Relaxed structures: P63/mmc Be(0001) on I4/mmm Ca4Bi2O(001)

15 cells of Be(0001) on 3 of Ca4Bi2O(001), with [11-20] along [1-10]; the film is strained by +2.3% and −1.6% in the plane and +0.1% along its normal. The learned potential PET-MAD placed the film on the substrate, for up to three pairs of terminations. DFT then relaxed up to 6 Å on each side of the interface, with the rest of the substrate held and the rest of the film rigid, and the same atoms of each slab alone.

The interface (Be90Bi18Ca36O9), relaxed in r2SCAN+rVV10:
153
Lattice="4.7218 4.7218 0 -9.4436 4.7218 0 0 0 48" pbc="T T F"
Ca -4.724 4.722 7.363
Ca -0.003 4.722 7.363
Ca 4.719 4.722 7.363
Bi -2.367 2.361 7.506
Bi 2.355 2.361 7.506
Bi -2.367 7.083 7.506
O -4.723 4.72 9.824
O -0.001 4.72 9.824
O 4.721 4.72 9.824
Ca -0.001 2.36 9.889
Ca -7.085 4.721 9.888
Ca -2.363 4.721 9.888
Ca 2.358 4.721 9.888
Ca -4.722 7.082 9.889
Ca -0.001 7.082 9.889
Bi -2.361 2.361 12.207
Bi 2.361 2.361 12.207
Bi -2.361 7.083 12.207
Ca 0 0 12.578
Ca -4.722 4.722 12.578
Ca 0 4.722 12.578
Ca -2.361 2.361 15.436
Ca 2.361 2.361 15.436
Ca -2.361 7.083 15.436
Bi 0 0 15.808
Bi -4.722 4.722 15.808
Bi 0 4.722 15.808
Ca -4.722 2.361 18.124
O -2.361 2.361 18.124
Ca 0 2.361 18.124
O 2.361 2.361 18.124
Ca -7.083 4.722 18.124
Ca -2.361 4.722 18.124
Ca 2.361 4.722 18.124
Ca -4.722 7.083 18.124
O -2.361 7.083 18.124
Bi 0 0 20.44
Bi -4.722 4.722 20.44
Bi 0 4.722 20.44
Ca -2.361 2.361 20.811
Ca 2.361 2.361 20.811
Ca -2.361 7.083 20.811
Ca 0 0 23.669
Ca -4.722 4.722 23.669
Ca 0 4.722 23.669
Bi -2.361 2.361 24.041
Bi 2.361 2.361 24.041
Bi -2.361 7.083 24.041
O -0.001 0.002 26.21
O -4.722 4.725 26.225
O 0.003 4.714 26.218
Ca -0.002 2.356 26.311
Ca -7.081 4.722 26.324
Ca -2.359 4.721 26.308
Ca 2.359 4.719 26.316
Ca -4.717 7.087 26.31
Ca 0 7.08 26.326
Bi -2.381 2.35 28.642
Bi -2.342 7.092 28.617
Bi -7.078 7.075 28.675
Ca -4.68 4.763 29.05
Ca -0.026 4.674 29.057
Ca 4.706 4.722 29.071
Be -1.57 2.391 31.419
Be 2.151 3.374 31.441
Be -2.902 6.777 31.399
Be -6.651 5.804 31.525
Be 0.576 1.743 31.627
Be -3.844 3.04 31.577
Be -6.002 3.662 31.613
Be -2.247 4.589 31.629
Be 1.518 5.505 31.615
Be -5.054 7.436 31.618
Be -0.041 3.979 31.723
Be -8.245 4.284 31.685
Be 3.744 4.89 31.718
Be -4.449 5.212 31.727
Be -0.641 6.152 31.656
Be -6.358 7.129 33.347
Be -0.684 1.454 33.433
Be -2.897 2.087 33.352
Be -5.094 2.723 33.437
Be 0.878 3.028 33.429
Be -1.323 3.673 33.433
Be 2.453 4.61 33.447
Be -7.934 5.55 33.434
Be -1.947 5.86 33.393
Be -4.162 6.503 33.441
Be -2.572 8.074 33.392
Be -3.519 4.298 33.458
Be -5.724 4.917 33.459
Be 0.256 5.234 33.477
Be -4.782 8.7 33.475
Be 0.586 1.749 35.242
Be -1.616 2.38 35.201
Be -3.821 3.014 35.224
Be 2.159 3.328 35.204
Be -6.021 3.642 35.238
Be -8.227 4.274 35.245
Be -2.244 4.587 35.246
Be 1.532 5.529 35.241
Be -6.649 5.842 35.216
Be -0.67 6.155 35.239
Be -2.876 6.788 35.199
Be -5.08 7.419 35.243
Be -0.043 3.955 35.253
Be 3.737 4.897 35.254
Be -4.448 5.215 35.256
Be -0.692 1.461 37.04
Be -2.896 2.091 37.04
Be -5.099 2.72 37.04
Be 0.882 3.035 37.04
Be -1.322 3.665 37.04
Be -3.525 4.294 37.04
Be 2.456 4.609 37.04
Be -5.729 4.924 37.04
Be 0.252 5.239 37.04
Be -7.932 5.553 37.04
Be -1.951 5.868 37.04
Be -4.155 6.498 37.04
Be -6.358 7.127 37.04
Be -2.581 8.072 37.04
Be -4.784 8.701 37.04
Be 0.587 1.756 38.825
Be -1.617 2.385 38.825
Be -3.82 3.015 38.825
Be 2.161 3.33 38.825
Be -6.023 3.644 38.825
Be -0.043 3.959 38.825
Be -8.227 4.274 38.825
Be -2.246 4.589 38.825
Be 3.735 4.904 38.825
Be -4.45 5.218 38.825
Be 1.531 5.533 38.825
Be -6.653 5.848 38.825
Be -0.672 6.163 38.825
Be -2.876 6.792 38.825
Be -5.079 7.422 38.825
Be -0.69 1.458 40.653
Be -2.893 2.088 40.653
Be -5.097 2.717 40.653
Be 0.884 3.032 40.653
Be -1.32 3.662 40.653
Be -3.523 4.291 40.653
Be 2.458 4.606 40.653
Be -5.726 4.921 40.653
Be 0.254 5.236 40.653
Be -7.93 5.55 40.653
Be -1.949 5.865 40.653
Be -4.153 6.495 40.653
Be -6.356 7.124 40.653
Be -2.579 8.069 40.653
Be -4.782 8.698 40.653

The strained slab of P63/mmc Be(0001) alone (Be90), relaxed in r2SCAN+rVV10:
90
Lattice="4.7218 4.7218 0 -9.4436 4.7218 0 0 0 22.4" pbc="T T F"
Be 0.591 1.751 6.646
Be -1.612 2.38 6.646
Be -3.816 3.01 6.646
Be 2.165 3.325 6.646
Be -6.019 3.639 6.646
Be -0.038 3.954 6.646
Be -8.223 4.269 6.646
Be -2.242 4.584 6.646
Be 3.739 4.899 6.646
Be -4.445 5.213 6.646
Be 1.536 5.528 6.646
Be -6.649 5.843 6.646
Be -0.668 6.158 6.646
Be -2.871 6.787 6.646
Be -5.075 7.417 6.646
Be -0.684 1.462 8.478
Be -2.888 2.092 8.478
Be -5.091 2.721 8.478
Be 0.89 3.036 8.478
Be -1.314 3.666 8.478
Be -3.517 4.295 8.478
Be 2.463 4.61 8.478
Be -5.721 4.925 8.478
Be 0.26 5.24 8.478
Be -7.924 5.554 8.478
Be -1.944 5.869 8.478
Be -4.147 6.499 8.478
Be -6.35 7.128 8.478
Be -2.573 8.073 8.478
Be -4.777 8.702 8.478
Be 0.593 1.743 10.286
Be -1.61 2.373 10.286
Be -3.814 3.002 10.286
Be 2.167 3.317 10.286
Be -6.017 3.632 10.286
Be -0.036 3.947 10.286
Be -8.221 4.261 10.286
Be -2.24 4.576 10.286
Be 3.741 4.891 10.286
Be -4.443 5.206 10.286
Be 1.538 5.52 10.286
Be -6.647 5.835 10.286
Be -0.666 6.15 10.286
Be -2.869 6.78 10.286
Be -5.073 7.409 10.286
Be -0.688 1.457 12.091
Be -2.891 2.086 12.091
Be -5.095 2.716 12.091
Be 0.886 3.031 12.091
Be -1.317 3.66 12.091
Be -3.521 4.29 12.091
Be 2.46 4.605 12.091
Be -5.724 4.919 12.091
Be 0.257 5.234 12.091
Be -7.928 5.549 12.091
Be -1.947 5.864 12.091
Be -4.15 6.493 12.091
Be -6.354 7.123 12.091
Be -2.576 8.067 12.091
Be -4.78 8.697 12.091
Be 0.591 1.751 13.876
Be -1.612 2.381 13.876
Be -3.816 3.01 13.876
Be 2.165 3.325 13.876
Be -6.019 3.64 13.876
Be -0.038 3.955 13.876
Be -8.223 4.27 13.876
Be -2.242 4.584 13.876
Be 3.739 4.899 13.876
Be -4.445 5.214 13.876
Be 1.536 5.529 13.876
Be -6.649 5.844 13.876
Be -0.668 6.158 13.876
Be -2.871 6.788 13.876
Be -5.075 7.418 13.876
Be -0.686 1.454 15.704
Be -2.889 2.083 15.704
Be -5.093 2.713 15.704
Be 0.888 3.028 15.704
Be -1.315 3.657 15.704
Be -3.519 4.287 15.704
Be 2.462 4.602 15.704
Be -5.722 4.917 15.704
Be 0.259 5.231 15.704
Be -7.926 5.546 15.704
Be -1.945 5.861 15.704
Be -4.148 6.49 15.704
Be -6.352 7.12 15.704
Be -2.574 8.064 15.704
Be -4.778 8.694 15.704
